Relaxed structures from a DFT study of an O vacancy holding one H in amorphous In-Ga-Zn oxide (In:Ga:Zn = 1:1:4)

They can include metastable forms and reference structures, such as a clean host or a free molecule. Learned potentials proposed many of the starting structures, and made any amorphous part.

A periodic cell (Ga12HIn12O83Zn48, charge +1), relaxed in r2SCAN:
156
Lattice="12.4607 0 0 0 12.4607 0 0 0 12.4607" pbc="T T T"
O 1.9 2.41 0.002
Zn 3.824 3.173 0.017
Zn 5.838 12.092 0.032
Zn 2.296 0.512 0.102
O 11.183 6.27 0.07
O 7.53 7.777 0.079
Zn 11.331 8.274 0.066
O 2.544 9.97 0.121
Zn 9.411 10.403 0.117
O 7.864 11.595 0.296
Zn 0.804 5.801 0.367
Zn 7.618 5.83 0.403
Zn 6.914 2.741 0.524
In 2.451 7.999 0.498
O 11.497 1.477 0.572
O 3.244 4.916 0.646
O 4.105 0.136 0.759
Ga 4.526 6.11 1.087
O 0.573 7.668 1.245
In 0.215 2.885 1.416
O 5.462 9.922 1.381
Ga 11.794 12.349 1.412
O 8.503 1.931 1.473
O 5.261 2.922 1.475
Zn 3.718 10.827 1.454
O 10.615 3.893 1.597
O 10.11 9.219 1.601
O 1.159 12.006 1.553
O 6.13 5.726 1.774
Ga 10.587 5.768 1.771
Zn 8.416 8.299 1.766
O 8.881 6.349 1.876
Zn 8.067 0.149 2.059
O 0.9 4.711 2.129
O 3.566 7.306 2.192
Zn 4.641 1.23 2.288
Zn 2.786 4.025 2.358
Zn 5.107 8.508 2.71
O 2.965 2.098 2.817
O 6.185 0.245 3.07
In 9.336 2.979 3.107
O 11.275 12.044 3.109
Zn 5.755 3.901 3.216
Zn 7.418 6.148 3.172
Zn 0.491 7.769 3.185
O 7.113 8.644 3.168
O 3.101 10.504 3.218
Ga 1.341 11.053 3.2
Zn 6.707 10.658 3.286
O 11.31 6.451 3.414
O 8.605 11.261 3.445
O 0.199 9.663 3.474
In 10.545 10.103 3.502
O 0.204 2.463 3.555
O 7.676 4.163 3.556
O 3.973 4.76 3.669
Ga 1.852 1.734 4.185
In 12.399 4.714 4.18
Ga 3.456 6.476 4.166
Zn 11.563 0.945 4.419
O 1.6 6.662 4.352
O 4.859 7.608 4.416
O 9.591 1.463 4.581
O 1.4 12.418 4.55
O 10.412 4.056 4.693
Zn 5.859 1.165 4.816
O 8.111 6.692 4.884
Zn 3.959 10.962 4.851
Zn 10.091 7.072 4.986
O 5.617 3.043 5.138
O 5.86 10.286 5.057
Zn 8.624 12.302 5.115
Zn 8.553 4.823 5.249
In 6.601 8.262 5.301
O 10.53 8.943 5.281
Zn 3.822 3.787 5.564
O 2.272 2.634 5.708
O 4.374 0.245 5.779
O 3.438 5.718 6.119
O 0.446 4.831 6.241
O 2.66 10.472 6.233
O 7.141 0.563 6.307
O 11.938 1.345 6.278
In 10.139 2.565 6.4
Zn 1.584 6.415 6.356
Ga 1.428 11.85 6.365
Zn 5.869 11.561 6.558
O 12.348 10.997 6.714
O 9.351 11.418 6.719
O 8.465 3.716 6.762
Zn 12.13 9.121 6.753
O 10.02 6.34 6.861
Zn 9.36 9.518 6.85
In 6.486 3.36 7.131
O 6.373 5.51 7.14
O 7.736 8.446 7.073
In 0.845 2.733 7.269
O 4.899 8.01 7.256
Zn 3.807 1.176 7.423
Ga 4.715 6.201 7.357
Zn 11.475 5.257 7.531
Zn 8.059 6.399 7.49
O 1.259 8.002 7.481
Zn 11.032 12.179 7.546
O 4.373 3.128 7.615
O 1.869 0.62 7.722
In 3.254 9.194 7.653
Zn 8.251 0.152 7.935
O 11.378 3.413 8.015
O 9.784 1.309 8.137
O 5.179 10.545 8.068
O 10.736 8.946 8.201
Zn 6.321 8.912 8.337
Zn 10.228 7.199 8.734
O 1.81 3.48 9.029
O 3.918 5.744 8.987
O 4.955 0.785 9.068
Ga 3.571 3.921 9.096
O 7.002 3.137 9.199
O 11.896 6.282 9.299
Zn 0.879 0.14 9.36
Ga 10.574 2.379 9.473
O 8.627 6.318 9.469
Ga 5.702 11.61 9.476
O 11.558 11.681 9.454
O 7.514 11.83 9.504
In 0.94 7.734 9.654
O 2.928 8.827 9.681
Zn 10.979 9.915 9.895
O 12.273 1.719 10.071
Ga 5.751 2.133 10.085
Zn 8.222 4.412 10.098
O 6.612 8.545 10.112
Zn 3.684 6.928 10.428
O 10.115 3.862 10.533
O 4.353 3.225 10.628
Zn 8.332 7.871 10.684
Zn 1.053 3.025 10.762
Zn 3.173 10.477 10.768
Zn 11.372 5.24 10.851
O 1.835 11.921 10.916
O 9.629 1.397 10.977
O 0.017 9.047 10.982
Zn 8.129 0.287 11.095
Zn 11.228 0.313 11.125
O 5.086 10.864 11.065
O 9.78 9.069 11.199
O 1.86 6.725 11.295
O 6.461 1.327 11.602
H 0.325 4.373 11.626
In 5.908 9.002 11.978
Zn 0.709 10.591 11.954
O 7.876 4.153 12.053
O 4.477 7.405 12.118
Zn 9.666 2.852 12.388
O 11.307 11.272 12.446

A periodic cell (Ga12HIn12O83Zn48, charge +1), relaxed in HSE06:
156
Lattice="12.4607 0 0 0 12.4607 0 0 0 12.4607" pbc="T T T"
O 1.895 2.408 0.012
Zn 3.816 3.182 0.013
Zn 5.834 12.082 0.019
Zn 2.296 0.505 0.113
O 11.19 6.266 0.082
O 7.524 7.78 0.069
Zn 11.326 8.269 0.057
O 2.536 9.955 0.119
Zn 9.423 10.413 0.118
O 7.873 11.61 0.297
Zn 0.807 5.801 0.386
Zn 7.614 5.835 0.408
Zn 6.911 2.744 0.522
In 2.463 7.992 0.493
O 11.505 1.482 0.589
O 3.237 4.915 0.661
O 4.106 0.119 0.764
Ga 4.522 6.105 1.087
O 0.595 7.66 1.241
O 5.451 9.891 1.344
In 0.214 2.885 1.422
Ga 11.802 12.351 1.413
O 8.501 1.944 1.482
O 5.258 2.923 1.477
Zn 3.721 10.804 1.454
O 10.613 3.893 1.618
O 10.108 9.226 1.603
O 1.159 12.007 1.559
O 6.129 5.74 1.766
Ga 10.59 5.765 1.778
Zn 8.415 8.297 1.753
O 8.889 6.353 1.871
Zn 8.06 0.156 2.056
O 0.89 4.694 2.154
O 3.584 7.316 2.179
Zn 4.637 1.225 2.277
Zn 2.783 4.026 2.375
Zn 5.152 8.484 2.69
O 2.969 2.1 2.838
O 6.186 0.252 3.079
In 9.327 2.979 3.112
O 11.284 12.039 3.106
Zn 5.745 3.889 3.228
Zn 7.434 6.119 3.165
Zn 0.512 7.772 3.18
O 7.137 8.679 3.168
O 3.091 10.522 3.219
Ga 1.335 11.058 3.201
Zn 6.728 10.68 3.324
O 11.321 6.433 3.419
O 8.624 11.273 3.448
O 0.195 9.669 3.462
In 10.553 10.105 3.49
O 0.204 2.457 3.552
O 7.67 4.152 3.558
O 3.976 4.767 3.671
Ga 1.848 1.731 4.192
In 12.365 4.684 4.175
Ga 3.481 6.485 4.169
Zn 11.559 0.949 4.416
O 1.65 6.724 4.357
O 4.92 7.566 4.397
O 9.596 1.471 4.579
O 1.4 12.419 4.558
O 10.398 4.045 4.694
Zn 5.863 1.159 4.845
O 8.121 6.687 4.872
Zn 3.946 10.95 4.858
Zn 10.094 7.078 4.988
O 5.846 10.265 5.055
Zn 8.642 12.304 5.121
O 5.614 3.041 5.154
Zn 8.546 4.816 5.255
In 6.632 8.264 5.271
O 10.525 8.952 5.264
Zn 3.816 3.785 5.566
O 2.254 2.643 5.708
O 4.371 0.236 5.788
O 3.447 5.716 6.12
O 0.437 4.847 6.206
O 7.143 0.52 6.3
O 11.931 1.353 6.278
Zn 1.591 6.423 6.328
O 2.66 10.473 6.257
In 10.133 2.562 6.402
Ga 1.433 11.851 6.368
Zn 5.856 11.538 6.554
O 8.446 3.686 6.746
O 12.362 11.001 6.728
O 9.364 11.421 6.728
Zn 12.131 9.131 6.766
Zn 9.363 9.52 6.841
O 10.014 6.332 6.861
In 6.472 3.393 7.141
O 6.372 5.526 7.146
O 7.72 8.457 7.052
In 0.84 2.725 7.265
O 4.86 8.008 7.275
Zn 3.809 1.165 7.435
Ga 4.709 6.203 7.36
Zn 11.485 5.254 7.52
Zn 8.053 6.426 7.502
O 1.255 7.995 7.494
Zn 11.036 12.183 7.55
O 4.376 3.122 7.62
O 1.863 0.622 7.722
In 3.231 9.185 7.662
Zn 8.258 0.156 7.93
O 11.385 3.41 7.998
O 9.784 1.324 8.138
O 5.175 10.547 8.078
O 10.728 8.947 8.196
Zn 6.297 8.907 8.323
Zn 10.242 7.19 8.722
O 1.809 3.47 9.017
O 3.924 5.729 8.987
O 4.955 0.78 9.075
Ga 3.566 3.914 9.09
O 6.978 3.154 9.199
O 11.903 6.282 9.297
Zn 0.88 0.14 9.368
Ga 10.579 2.384 9.47
O 8.629 6.336 9.469
Ga 5.708 11.609 9.476
O 11.558 11.686 9.458
O 7.511 11.851 9.504
In 0.938 7.731 9.66
O 2.909 8.829 9.679
Zn 10.98 9.915 9.888
O 12.27 1.724 10.069
Ga 5.741 2.135 10.081
Zn 8.217 4.418 10.1
O 6.609 8.564 10.103
Zn 3.669 6.917 10.422
O 10.113 3.867 10.515
O 4.34 3.219 10.623
Zn 8.324 7.893 10.679
Zn 1.061 3.016 10.76
Zn 3.177 10.474 10.776
Zn 11.364 5.246 10.852
O 1.835 11.917 10.921
O 9.633 1.407 10.98
O 0.013 9.04 10.972
Zn 8.122 0.307 11.098
Zn 11.226 0.323 11.126
O 5.089 10.858 11.056
O 9.781 9.078 11.199
O 1.857 6.73 11.294
O 6.449 1.333 11.598
H 0.317 4.367 11.646
Zn 0.708 10.585 11.944
In 5.895 8.98 11.962
O 7.88 4.157 12.054
O 4.477 7.385 12.106
Zn 9.658 2.857 12.39
O 11.316 11.284 12.447

A periodic cell (Ga12HIn12O83Zn48, charge -1), relaxed in r2SCAN:
156
Lattice="12.4607 0 0 0 12.4607 0 0 0 12.4607" pbc="T T T"
Zn 3.758 3.184 0.011
O 11.257 11.582 0.022
Zn 5.872 12.151 0.013
Zn 2.33 0.544 0.091
O 10.868 6.356 0.084
O 7.585 7.85 0.055
O 2.609 9.947 0.104
Zn 9.485 10.514 0.07
Zn 11.517 8.18 0.216
O 7.863 11.69 0.281
Zn 1.192 5.518 0.359
Zn 7.718 5.901 0.433
Zn 6.941 2.819 0.511
In 2.502 7.993 0.511
O 3.212 4.949 0.697
O 4.14 0.13 0.759
Ga 4.558 6.102 1.084
O 0.68 7.361 1.224
Ga 11.884 0.237 1.425
In 12.382 2.769 1.394
O 5.26 2.944 1.446
O 5.508 9.952 1.415
O 1.157 11.875 1.386
O 8.535 2.034 1.463
O 10.208 9.244 1.481
Zn 3.731 10.823 1.462
O 6.174 5.71 1.718
Zn 8.508 8.332 1.732
Ga 10.576 5.843 1.836
Zn 8.126 0.231 2.014
O 8.844 6.396 2.018
O 10.708 4.031 2.169
O 0.904 4.527 2.156
O 3.67 7.342 2.216
Zn 4.689 1.232 2.275
Zn 2.72 3.906 2.395
Zn 5.286 8.443 2.667
O 3.028 2.024 2.892
O 6.254 0.287 3.061
Ga 1.236 11.063 3.131
O 11.549 11.962 3.12
In 9.212 3.022 3.205
Zn 5.71 3.899 3.218
Zn 0.59 7.675 3.17
O 7.249 8.738 3.159
O 3.025 10.527 3.181
Zn 6.751 10.715 3.217
Zn 7.314 6.197 3.268
O 0.217 9.558 3.306
In 10.615 10.088 3.431
O 8.699 11.295 3.357
O 11.372 6.493 3.482
O 3.938 4.72 3.645
O 7.58 4.218 3.657
O 0.22 2.45 3.769
In 12.211 4.552 4.105
Ga 3.589 6.483 4.145
Ga 1.876 1.713 4.24
O 5.266 7.247 4.261
Zn 11.578 0.904 4.433
O 1.844 6.963 4.415
O 9.616 1.423 4.549
O 1.458 12.383 4.541
Zn 5.894 1.174 4.826
Zn 3.894 11.038 4.774
O 10.296 4.059 4.872
O 5.798 10.269 4.949
O 8.161 6.743 4.957
Zn 10.15 7.071 5.018
Zn 8.673 12.242 5.079
O 5.579 3.03 5.171
O 10.546 8.964 5.25
In 6.676 8.339 5.296
Zn 8.506 4.872 5.373
Zn 3.797 3.806 5.567
O 4.392 0.25 5.76
O 2.352 2.54 5.801
O 0.449 4.875 6.129
O 3.497 5.724 6.093
O 7.167 0.449 6.233
O 2.682 10.47 6.2
O 11.933 1.243 6.321
Zn 1.606 6.419 6.281
Ga 1.424 11.818 6.346
In 10.119 2.526 6.399
Zn 5.841 11.508 6.495
O 12.358 10.93 6.64
O 9.395 11.413 6.712
O 8.39 3.606 6.76
Zn 12.184 9.063 6.767
O 10.049 6.348 6.902
Zn 9.45 9.516 6.86
O 4.907 8.056 7.133
O 7.741 8.566 7.1
In 6.418 3.423 7.154
O 6.415 5.569 7.153
In 0.857 2.686 7.281
Ga 4.744 6.24 7.338
Zn 3.774 1.243 7.361
Zn 11.543 5.266 7.536
Zn 8.078 6.537 7.46
O 1.284 7.972 7.51
Zn 11.084 12.178 7.5
In 3.227 9.181 7.611
O 1.887 0.569 7.71
O 4.334 3.191 7.651
Zn 8.261 0.138 7.889
O 11.428 3.401 7.902
O 9.774 1.306 8.137
O 5.193 10.576 8.06
O 10.797 8.883 8.2
Zn 6.282 8.939 8.345
Zn 10.266 7.136 8.813
O 1.765 3.481 9.039
O 3.935 5.821 8.963
O 4.899 0.843 9.066
Ga 3.497 4.006 9.12
O 6.911 3.221 9.21
Zn 0.935 0.148 9.365
Ga 10.569 2.46 9.399
O 11.918 6.271 9.39
O 8.53 6.48 9.431
O 11.624 11.632 9.365
Ga 5.678 11.682 9.449
O 7.486 11.917 9.485
O 2.937 8.928 9.634
In 0.934 7.759 9.722
Zn 10.963 9.912 9.868
O 12.255 1.698 9.97
Zn 8.12 4.551 9.969
Ga 5.681 2.201 10.086
O 9.972 4.063 10.08
O 6.322 8.355 10.098
Zn 3.857 7.111 10.366
O 4.335 3.338 10.642
Zn 8.233 8.017 10.606
Zn 3.186 10.514 10.764
Zn 11.172 0.28 10.928
Zn 0.872 3.092 10.86
O 9.475 9.431 10.948
O 1.837 11.92 10.928
O 9.651 1.469 10.953
Zn 11.357 5.169 11.019
Zn 8.127 0.375 11.069
O 12.407 9.092 11.123
O 5.124 10.905 11.053
O 2.06 6.882 11.224
H 0.88 4.811 11.342
O 6.453 1.411 11.582
O 7.952 4.224 12.025
In 5.918 9.046 12.001
Zn 9.645 3.094 12.117
O 11.55 3.456 12.076
Zn 0.698 10.674 12.1
O 4.55 7.415 12.164
O 1.928 2.404 12.435

A periodic cell (Ga12HIn12O83Zn48, charge -1), relaxed in HSE06:
156
Lattice="12.4607 0 0 0 12.4607 0 0 0 12.4607" pbc="T T T"
O 7.579 7.85 0.049
O 11.273 11.601 0.023
Zn 5.87 12.14 0.005
Zn 2.333 0.538 0.097
O 10.902 6.345 0.099
O 2.603 9.929 0.105
Zn 9.502 10.526 0.078
Zn 11.522 8.177 0.219
O 7.871 11.7 0.289
Zn 1.179 5.511 0.385
Zn 7.712 5.902 0.429
Zn 6.947 2.815 0.517
In 2.509 7.982 0.501
O 3.209 4.947 0.703
O 4.141 0.117 0.764
Ga 4.555 6.097 1.079
O 0.7 7.371 1.231
Ga 11.902 0.235 1.436
In 12.362 2.769 1.398
O 5.261 2.946 1.45
O 5.503 9.929 1.382
O 1.163 11.867 1.4
O 8.534 2.036 1.482
O 10.207 9.251 1.494
Zn 3.734 10.805 1.456
O 6.172 5.725 1.71
Zn 8.508 8.328 1.721
Ga 10.585 5.836 1.842
Zn 8.117 0.234 2.023
O 8.857 6.394 2.001
O 10.702 4.027 2.184
O 0.892 4.509 2.165
O 3.682 7.347 2.192
Zn 4.678 1.232 2.266
Zn 2.717 3.905 2.401
Zn 5.301 8.434 2.651
O 3.033 2.034 2.924
O 6.245 0.29 3.07
Ga 1.251 11.061 3.137
O 11.527 11.972 3.118
In 9.21 3.018 3.21
Zn 5.698 3.889 3.23
Zn 7.34 6.17 3.248
Zn 0.595 7.685 3.176
O 7.253 8.75 3.152
O 3.034 10.543 3.185
Zn 6.761 10.725 3.242
O 0.214 9.574 3.315
In 10.619 10.1 3.428
O 8.703 11.3 3.371
O 11.381 6.484 3.482
O 7.578 4.205 3.647
O 3.934 4.736 3.643
O 0.216 2.454 3.785
In 12.19 4.539 4.107
Ga 3.602 6.494 4.146
Ga 1.865 1.717 4.252
O 5.263 7.269 4.264
Zn 11.572 0.914 4.434
O 1.886 7.036 4.42
O 1.451 12.384 4.545
O 9.614 1.435 4.559
Zn 5.891 1.169 4.848
Zn 3.897 11.014 4.791
O 10.287 4.053 4.874
O 8.164 6.734 4.938
Zn 10.15 7.076 5.016
O 5.803 10.256 4.954
Zn 8.679 12.252 5.09
O 5.574 3.031 5.176
O 10.531 8.973 5.231
In 6.702 8.334 5.259
Zn 8.498 4.862 5.366
Zn 3.788 3.8 5.568
O 4.389 0.241 5.771
O 2.323 2.556 5.809
O 0.431 4.924 6.092
O 3.499 5.72 6.091
O 7.164 0.433 6.238
O 2.685 10.474 6.226
O 11.927 1.243 6.328
Zn 1.613 6.435 6.256
Ga 1.427 11.819 6.346
In 10.117 2.533 6.399
Zn 5.837 11.497 6.496
O 8.374 3.591 6.745
O 12.368 10.933 6.65
O 9.396 11.416 6.722
Zn 12.178 9.074 6.784
Zn 9.441 9.518 6.848
O 10.036 6.345 6.898
O 7.722 8.565 7.07
In 6.413 3.441 7.155
O 6.408 5.576 7.15
O 4.865 8.047 7.166
In 0.853 2.651 7.301
Ga 4.735 6.235 7.337
Zn 3.784 1.223 7.381
Zn 11.549 5.267 7.512
Zn 8.067 6.552 7.471
O 1.276 7.974 7.522
Zn 11.082 12.179 7.499
O 4.344 3.176 7.65
In 3.197 9.165 7.616
O 1.883 0.565 7.713
Zn 8.266 0.149 7.891
O 11.438 3.402 7.885
O 9.774 1.324 8.13
O 5.195 10.583 8.068
O 10.781 8.889 8.196
Zn 6.26 8.937 8.323
Zn 10.273 7.13 8.795
O 1.774 3.46 9.031
O 3.936 5.797 8.959
O 4.906 0.836 9.078
Ga 3.501 3.986 9.11
O 6.904 3.229 9.202
Zn 0.933 0.14 9.374
Ga 10.576 2.464 9.389
O 11.923 6.281 9.379
O 8.536 6.49 9.432
O 11.623 11.637 9.369
Ga 5.688 11.677 9.454
O 7.486 11.933 9.487
O 2.917 8.925 9.63
In 0.926 7.756 9.728
Zn 10.967 9.912 9.866
O 12.255 1.704 9.956
Zn 8.126 4.552 9.97
Ga 5.689 2.2 10.081
O 9.981 4.06 10.075
O 6.363 8.405 10.09
Zn 3.822 7.082 10.357
O 4.342 3.333 10.63
Zn 8.245 8.036 10.607
Zn 3.188 10.502 10.771
Zn 11.172 0.293 10.924
O 9.65 1.47 10.942
Zn 0.881 3.08 10.868
O 1.84 11.913 10.932
Zn 11.367 5.167 11.016
O 9.498 9.433 10.967
O 5.124 10.898 11.049
Zn 8.121 0.383 11.078
O 12.412 9.086 11.119
O 2.045 6.884 11.224
H 0.868 4.826 11.336
O 6.447 1.412 11.583
O 7.953 4.224 12.022
In 5.909 9.022 11.986
Zn 9.647 3.096 12.096
O 11.553 3.451 12.082
O 4.55 7.392 12.138
Zn 0.701 10.676 12.095
O 1.944 2.398 12.43
Zn 3.763 3.193 12.459

A periodic cell (Ga12HIn12O83Zn48, charge +1), relaxed in r2SCAN:
156
Lattice="12.4607 0 0 0 12.4607 0 0 0 12.4607" pbc="T T T"
O 1.891 2.427 0.014
Zn 3.792 3.192 0.002
Zn 5.837 12.126 0.035
Zn 2.283 0.535 0.104
O 10.982 6.278 0.072
O 7.533 7.815 0.055
O 2.549 9.861 0.084
Zn 9.411 10.399 0.064
O 7.859 11.593 0.279
Zn 7.619 5.835 0.435
In 2.471 7.867 0.427
Zn 6.898 2.758 0.525
Zn 0.582 5.591 0.486
O 11.481 1.417 0.611
O 3.202 4.949 0.635
O 4.091 0.107 0.754
Ga 4.529 6.092 1.106
O 0.61 7.47 1.141
In 0.183 2.866 1.407
O 5.455 9.959 1.445
Zn 3.657 10.796 1.428
Ga 11.811 12.286 1.42
O 8.473 1.935 1.475
O 5.234 2.923 1.462
O 10.112 9.199 1.538
O 1.179 11.938 1.534
O 10.575 3.895 1.61
O 6.132 5.709 1.776
Ga 10.496 5.774 1.802
Zn 8.41 8.32 1.776
O 8.807 6.376 1.936
Zn 8.066 0.143 2.048
O 3.565 7.298 2.206
Zn 4.636 1.215 2.281
Zn 2.787 3.984 2.35
O 0.899 4.645 2.259
Zn 5.072 8.523 2.747
O 2.963 2.065 2.824
O 6.188 0.256 3.072
In 9.314 2.956 3.118
Zn 0.514 7.697 3.103
O 11.327 11.976 3.131
Zn 5.76 3.889 3.215
Zn 7.342 6.194 3.234
O 7.112 8.634 3.175
O 3.102 10.481 3.221
Ga 1.331 11.014 3.208
Zn 6.695 10.658 3.265
O 11.297 6.44 3.41
O 0.207 9.587 3.378
O 8.612 11.239 3.422
O 0.171 2.393 3.544
In 10.552 10.051 3.462
O 7.67 4.176 3.561
O 3.978 4.732 3.648
Ga 3.466 6.454 4.137
Ga 1.829 1.719 4.18
In 12.373 4.675 4.204
O 1.623 6.681 4.335
Zn 11.559 0.907 4.431
O 4.937 7.505 4.395
O 9.601 1.438 4.582
O 1.412 12.393 4.552
O 10.398 4.038 4.699
Zn 5.9 1.175 4.824
Zn 3.951 11.05 4.822
O 8.122 6.708 4.932
Zn 10.112 7.061 5.004
O 5.838 10.285 5.037
Zn 8.654 12.261 5.109
O 5.626 3.045 5.152
Zn 8.545 4.815 5.246
In 6.603 8.287 5.329
O 10.549 8.944 5.273
Zn 3.819 3.768 5.551
O 2.256 2.633 5.698
O 4.408 0.273 5.799
O 3.441 5.703 6.093
O 0.448 4.842 6.245
O 2.68 10.539 6.224
O 7.177 0.529 6.297
O 11.96 1.333 6.291
Zn 1.594 6.418 6.315
In 10.152 2.552 6.408
Ga 1.424 11.893 6.389
Zn 5.889 11.552 6.546
Zn 12.142 9.128 6.705
O 12.372 11.001 6.749
O 9.392 11.417 6.732
O 8.472 3.7 6.756
O 10.052 6.351 6.883
Zn 9.404 9.519 6.87
In 6.487 3.391 7.14
O 6.405 5.533 7.082
O 7.752 8.49 7.112
O 4.927 8.027 7.197
In 0.872 2.754 7.303
Ga 4.738 6.206 7.29
Zn 3.821 1.208 7.434
Zn 8.094 6.418 7.44
O 1.301 8.033 7.407
O 4.37 3.159 7.632
Zn 11.504 5.268 7.574
In 3.296 9.237 7.591
Zn 11.064 12.201 7.575
O 1.882 0.66 7.752
Zn 8.28 0.146 7.935
O 11.394 3.412 8.005
O 5.243 10.547 8.083
O 9.8 1.318 8.163
O 10.792 8.927 8.198
Zn 6.335 8.901 8.363
Zn 10.257 7.189 8.792
O 4.021 5.814 8.967
O 4.973 0.809 9.079
O 1.813 3.58 9.069
Ga 3.586 4.004 9.108
O 7.012 3.177 9.204
O 11.937 6.288 9.327
Zn 0.9 0.213 9.418
O 8.588 6.366 9.438
Ga 10.594 2.413 9.489
In 0.973 7.784 9.525
Ga 5.73 11.645 9.479
O 11.581 11.72 9.495
O 7.548 11.817 9.517
O 2.981 8.898 9.617
Zn 10.985 9.942 9.87
O 12.301 1.789 10.122
Ga 5.756 2.179 10.087
Zn 8.254 4.448 10.09
O 6.197 8.218 10.115
Zn 4.291 7.272 10.195
O 10.148 3.933 10.507
O 4.372 3.281 10.632
Zn 8.209 7.84 10.654
Zn 0.951 3.244 10.85
Zn 3.202 10.494 10.768
Zn 11.593 5.14 10.936
O 1.848 11.905 10.941
O 9.636 1.453 10.999
O 2.121 6.759 10.996
O 0.02 8.983 10.961
Zn 8.149 0.321 11.098
H 2.057 5.795 11.069
O 9.68 9.093 11.082
O 5.14 10.851 11.068
Zn 11.244 0.366 11.171
O 6.465 1.344 11.592
Zn 0.719 10.546 11.942
O 7.882 4.169 12.052
In 5.899 9.036 12.063
O 4.493 7.414 12.165
Zn 9.636 2.933 12.377
Zn 11.257 8.217 12.423
O 11.315 11.238 12.427

A periodic cell (Ga12HIn12O83Zn48, charge +1), relaxed in HSE06:
156
Lattice="12.4607 0 0 0 12.4607 0 0 0 12.4607" pbc="T T T"
O 1.892 2.416 0.034
O 7.526 7.82 0.047
Zn 5.837 12.116 0.021
Zn 2.286 0.521 0.115
O 10.994 6.289 0.092
O 2.551 9.846 0.081
Zn 9.416 10.414 0.067
O 7.866 11.615 0.282
Zn 7.621 5.839 0.443
In 2.489 7.862 0.428
Zn 6.896 2.761 0.522
Zn 0.603 5.581 0.509
O 11.489 1.423 0.627
O 3.196 4.943 0.654
O 4.096 0.086 0.759
Ga 4.526 6.079 1.108
O 0.649 7.452 1.146
In 0.181 2.869 1.41
O 5.454 9.926 1.416
Zn 3.667 10.769 1.433
Ga 11.815 12.289 1.419
O 8.472 1.951 1.484
O 5.232 2.921 1.463
O 10.105 9.212 1.542
O 1.173 11.93 1.532
O 10.575 3.902 1.631
O 6.133 5.719 1.764
Ga 10.502 5.779 1.813
Zn 8.412 8.314 1.765
O 8.812 6.378 1.943
Zn 8.063 0.154 2.051
O 3.599 7.308 2.198
Zn 4.631 1.208 2.269
O 0.89 4.628 2.291
Zn 2.783 3.976 2.369
Zn 5.144 8.481 2.725
O 2.969 2.062 2.851
O 6.189 0.26 3.082
In 9.302 2.962 3.121
Zn 0.538 7.702 3.101
O 11.331 11.974 3.126
Zn 5.748 3.875 3.226
Zn 7.344 6.172 3.237
O 7.145 8.672 3.181
O 3.086 10.501 3.221
Ga 1.321 11.019 3.207
Zn 6.711 10.679 3.296
O 11.312 6.424 3.42
O 0.198 9.595 3.367
O 8.628 11.253 3.427
O 0.17 2.385 3.54
In 10.557 10.057 3.453
O 7.66 4.168 3.563
O 3.978 4.734 3.649
Ga 3.503 6.462 4.136
Ga 1.822 1.714 4.189
In 12.332 4.636 4.198
O 1.695 6.778 4.344
Zn 11.548 0.912 4.426
O 5.039 7.42 4.364
O 9.599 1.45 4.58
O 1.407 12.392 4.559
O 10.38 4.026 4.701
Zn 3.934 11.036 4.828
Zn 5.9 1.167 4.852
O 8.136 6.704 4.928
Zn 10.118 7.068 5.008
O 5.818 10.26 5.033
Zn 8.666 12.266 5.116
O 5.621 3.04 5.168
Zn 8.536 4.808 5.251
In 6.634 8.289 5.308
O 10.542 8.954 5.258
Zn 3.811 3.765 5.553
O 2.237 2.64 5.7
O 4.401 0.262 5.807
O 3.453 5.7 6.09
O 0.439 4.864 6.204
O 2.679 10.539 6.248
O 7.174 0.488 6.293
O 11.949 1.341 6.29
Zn 1.603 6.427 6.283
In 10.144 2.551 6.412
Ga 1.427 11.893 6.392
Zn 5.871 11.528 6.54
O 8.452 3.671 6.741
Zn 12.139 9.139 6.715
O 9.402 11.424 6.74
O 12.382 11.006 6.76
O 10.051 6.345 6.885
Zn 9.404 9.525 6.862
In 6.474 3.419 7.149
O 6.407 5.546 7.09
O 7.737 8.501 7.097
O 4.891 8.028 7.193
In 0.866 2.744 7.3
Ga 4.737 6.208 7.286
Zn 3.821 1.198 7.445
Zn 8.093 6.44 7.449
O 1.295 8.028 7.423
O 4.373 3.152 7.638
Zn 11.519 5.267 7.564
In 3.269 9.222 7.596
Zn 11.066 12.207 7.576
O 1.873 0.661 7.751
Zn 8.286 0.153 7.931
O 11.402 3.411 7.989
O 5.239 10.549 8.093
O 9.8 1.336 8.165
O 10.781 8.934 8.194
Zn 6.304 8.896 8.347
Zn 10.268 7.186 8.777
O 4.027 5.801 8.958
O 4.968 0.803 9.09
O 1.812 3.571 9.053
Ga 3.579 4 9.1
O 6.989 3.188 9.203
O 11.942 6.295 9.322
Zn 0.901 0.212 9.426
O 8.592 6.382 9.438
Ga 10.602 2.419 9.486
In 0.97 7.784 9.531
Ga 5.735 11.646 9.479
O 11.58 11.727 9.496
O 7.544 11.839 9.517
O 2.971 8.901 9.611
Zn 10.985 9.947 9.864
O 12.301 1.794 10.12
Ga 5.743 2.182 10.082
Zn 8.246 4.453 10.091
O 6.192 8.218 10.107
Zn 4.276 7.259 10.187
O 10.144 3.936 10.49
O 4.358 3.278 10.625
Zn 8.201 7.855 10.649
Zn 3.206 10.489 10.772
Zn 0.965 3.235 10.853
Zn 11.568 5.161 10.938
O 1.85 11.899 10.943
O 9.641 1.462 11.001
O 2.122 6.765 10.986
O 0.015 8.983 10.952
Zn 8.14 0.344 11.099
H 2.006 5.809 11.062
O 9.678 9.104 11.084
O 5.149 10.84 11.06
Zn 11.243 0.377 11.172
O 6.451 1.352 11.587
Zn 0.721 10.541 11.94
In 5.882 9.011 12.048
O 7.886 4.175 12.053
O 4.489 7.39 12.154
Zn 9.63 2.94 12.376
Zn 11.229 8.221 12.401
O 11.319 11.251 12.426
Zn 3.785 3.198 12.459
